Relaxed structures: Fm-3m Ag(111) on R-3m Ba3Nb2O8(0001)

4 cells of Ag(111) on 1 of Ba3Nb2O8(0001), with [01-1] along [1-210]; the film is strained by +4.0% and +4.0% in the plane and −3.0% along its normal. The learned potential PET-MAD placed the film on the substrate, for up to three pairs of terminations. DFT then relaxed up to 6 Å on each side of the interface, with the rest of the substrate held and the rest of the film rigid, and the same atoms of each slab alone.

The interface (Ag20Ba9Nb6O24), relaxed in r2SCAN+rVV10:
59
Lattice="6.0061 0 0 -3.003 5.2014 0 0 0 44.8" pbc="T T F"
Ba 3 5.2 6.61
O 2.592 0.048 7.188
O 4.671 2.223 7.202
O 1.748 2.94 7.212
Nb 3.003 1.732 7.822
O -2.994 5.19 9.045
Ba -0.007 3.478 9.261
O 3.01 1.703 9.669
Nb 0 0 10.891
O 0 1.741 11.506
O -1.495 4.331 11.506
O 1.495 4.331 11.506
Ba 3.003 1.734 12.202
Ba 0 3.468 13.597
O 1.508 0.871 14.293
O 4.498 0.871 14.293
O 3.003 3.46 14.293
Nb 0 0 14.918
O 0 3.468 16.158
Ba 3.003 1.734 16.458
O 0 0 16.758
Nb 0 3.468 17.997
O 3.003 0.007 18.622
O 1.508 2.597 18.622
O 4.498 2.597 18.622
Ba 0 0 19.319
Ba 3.003 1.734 20.713
O 0 1.726 21.41
O -1.508 4.338 21.41
O 1.508 4.338 21.41
Nb -0.004 3.466 22.015
O 2.897 2.117 23.344
Ba -2.887 5.022 23.655
O -0.19 3.613 23.843
Nb 3.041 1.723 25.157
O 4.372 0.513 25.567
O 1.424 1.07 25.746
O 3.351 3.312 26.059
Ba 0.091 3.428 26.236
Ag 3.134 3.38 28.862
Ag 1.601 0.784 28.966
Ag 4.617 0.764 28.981
Ag 0.123 3.374 29.266
Ag 3.112 1.666 31.234
Ag 0.11 1.596 31.324
Ag -1.438 4.269 31.304
Ag 1.674 4.264 31.31
Ag -1.372 2.505 33.566
Ag 1.631 2.505 33.566
Ag -2.874 5.106 33.566
Ag 0.129 5.106 33.566
Ag 1.634 0.77 35.841
Ag 4.637 0.77 35.841
Ag 0.132 3.371 35.841
Ag 3.136 3.371 35.841
Ag 0.13 1.638 38.116
Ag 3.133 1.638 38.116
Ag -1.371 4.239 38.116
Ag 1.632 4.239 38.116

The strained slab of Fm-3m Ag(111) alone (Ag20), relaxed in r2SCAN+rVV10:
20
Lattice="6.0061 0 0 -3.003 5.2014 0 0 0 22.4" pbc="T T F"
Ag 1.602 0.789 6.657
Ag 4.6 0.782 6.655
Ag 0.096 3.39 6.657
Ag 3.103 3.389 6.654
Ag 0.097 1.654 8.924
Ag 3.103 1.655 8.924
Ag -1.402 4.257 8.925
Ag 1.601 4.251 8.923
Ag -1.404 2.52 11.196
Ag 1.599 2.52 11.196
Ag -2.905 5.12 11.196
Ag 0.098 5.12 11.196
Ag 1.602 0.785 13.472
Ag 4.606 0.785 13.472
Ag 0.101 3.386 13.472
Ag 3.104 3.386 13.472
Ag 0.099 1.653 15.746
Ag 3.102 1.653 15.746
Ag -1.403 4.253 15.746
Ag 1.6 4.253 15.746
